Relaxed structures: K2GaBO4

Hydrostatic pressure was applied to K2GaBO4. The atoms and the lattice relaxed at each pressure.

K2GaBO4 (F-43m), unstable to distortion according to a learned potential, relaxed in r2SCAN (our DFT code):
{"group": "F-43m", "cell": {"a": 7.547}, "sites": [["B", "4a", 0, 0, 0], ["Ga", "4d", 0.25, 0.25, 0.75], ["K", "4b", 0, 0, 0.5], ["K", "4c", 0.25, 0.25, 0.25], ["O", "16e", 0.1125, 0.1125, 0.8875]]}

K2GaBO4 (F-43m), unstable to distortion according to a learned potential, relaxed in PBEsol (our DFT code):
{"group": "F-43m", "cell": {"a": 7.557}, "sites": [["B", "4a", 0, 0, 0], ["Ga", "4d", 0.25, 0.25, 0.75], ["K", "4b", 0, 0, 0.5], ["K", "4c", 0.25, 0.25, 0.25], ["O", "16e", 0.1124, 0.1124, 0.8876]]}

K2GaBO4 (F-43m), unstable to distortion according to a learned potential, relaxed in LDA (GPAW):
{"group": "F-43m", "cell": {"a": 7.556}, "sites": [["B", "4a", 0, 0, 0], ["Ga", "4d", 0.25, 0.25, 0.75], ["K", "4b", 0, 0, 0.5], ["K", "4c", 0.25, 0.25, 0.25], ["O", "16e", 0.1112, 0.1112, 0.8888]]}

K2GaBO4 (F-43m), at 2.5 GPa, relaxed in r2SCAN (our DFT code):
{"group": "F-43m", "cell": {"a": 7.498}, "sites": [["B", "4a", 0, 0, 0], ["Ga", "4d", 0.25, 0.25, 0.75], ["K", "4b", 0, 0, 0.5], ["K", "4c", 0.25, 0.25, 0.25], ["O", "16e", 0.1126, 0.1126, 0.8874]]}

K2GaBO4 (F-43m), at 2.5 GPa, relaxed in PBEsol (our DFT code):
{"group": "F-43m", "cell": {"a": 7.506}, "sites": [["B", "4a", 0, 0, 0], ["Ga", "4d", 0.25, 0.25, 0.75], ["K", "4b", 0, 0, 0.5], ["K", "4c", 0.25, 0.25, 0.25], ["O", "16e", 0.1125, 0.1125, 0.8875]]}

K2GaBO4 (F-43m), at 2.5 GPa, relaxed in LDA (GPAW):
{"group": "F-43m", "cell": {"a": 7.511}, "sites": [["B", "4a", 0, 0, 0], ["Ga", "4d", 0.25, 0.25, 0.75], ["K", "4b", 0, 0, 0.5], ["K", "4c", 0.25, 0.25, 0.25], ["O", "16e", 0.1112, 0.1112, 0.8888]]}

K2GaBO4 (F-43m), at 5 GPa, relaxed in r2SCAN (our DFT code):
{"group": "F-43m", "cell": {"a": 7.453}, "sites": [["B", "4a", 0, 0, 0], ["Ga", "4d", 0.25, 0.25, 0.75], ["K", "4b", 0, 0, 0.5], ["K", "4c", 0.25, 0.25, 0.25], ["O", "16e", 0.1126, 0.1126, 0.8874]]}

K2GaBO4 (F-43m), at 5 GPa, relaxed in PBEsol (our DFT code):
{"group": "F-43m", "cell": {"a": 7.459}, "sites": [["B", "4a", 0, 0, 0], ["Ga", "4d", 0.25, 0.25, 0.75], ["K", "4b", 0, 0, 0.5], ["K", "4c", 0.25, 0.25, 0.25], ["O", "16e", 0.1125, 0.1125, 0.8875]]}

K2GaBO4 (F-43m), at 5 GPa, relaxed in LDA (GPAW):
{"group": "F-43m", "cell": {"a": 7.468}, "sites": [["B", "4a", 0, 0, 0], ["Ga", "4d", 0.25, 0.25, 0.75], ["K", "4b", 0, 0, 0.5], ["K", "4c", 0.25, 0.25, 0.25], ["O", "16e", 0.1111, 0.1111, 0.8889]]}

K2GaBO4 (F-43m), at 7.5 GPa, relaxed in r2SCAN (our DFT code):
{"group": "F-43m", "cell": {"a": 7.412}, "sites": [["B", "4a", 0, 0, 0], ["Ga", "4d", 0.25, 0.25, 0.75], ["K", "4b", 0, 0, 0.5], ["K", "4c", 0.25, 0.25, 0.25], ["O", "16e", 0.1126, 0.1126, 0.8874]]}

K2GaBO4 (F-43m), at 7.5 GPa, relaxed in PBEsol (our DFT code):
{"group": "F-43m", "cell": {"a": 7.415}, "sites": [["B", "4a", 0, 0, 0], ["Ga", "4d", 0.25, 0.25, 0.75], ["K", "4b", 0, 0, 0.5], ["K", "4c", 0.25, 0.25, 0.25], ["O", "16e", 0.1125, 0.1125, 0.8875]]}

K2GaBO4 (F-43m), at 7.5 GPa, relaxed in LDA (GPAW):
{"group": "F-43m", "cell": {"a": 7.429}, "sites": [["B", "4a", 0, 0, 0], ["Ga", "4d", 0.25, 0.25, 0.75], ["K", "4b", 0, 0, 0.5], ["K", "4c", 0.25, 0.25, 0.25], ["O", "16e", 0.1111, 0.1111, 0.8889]]}
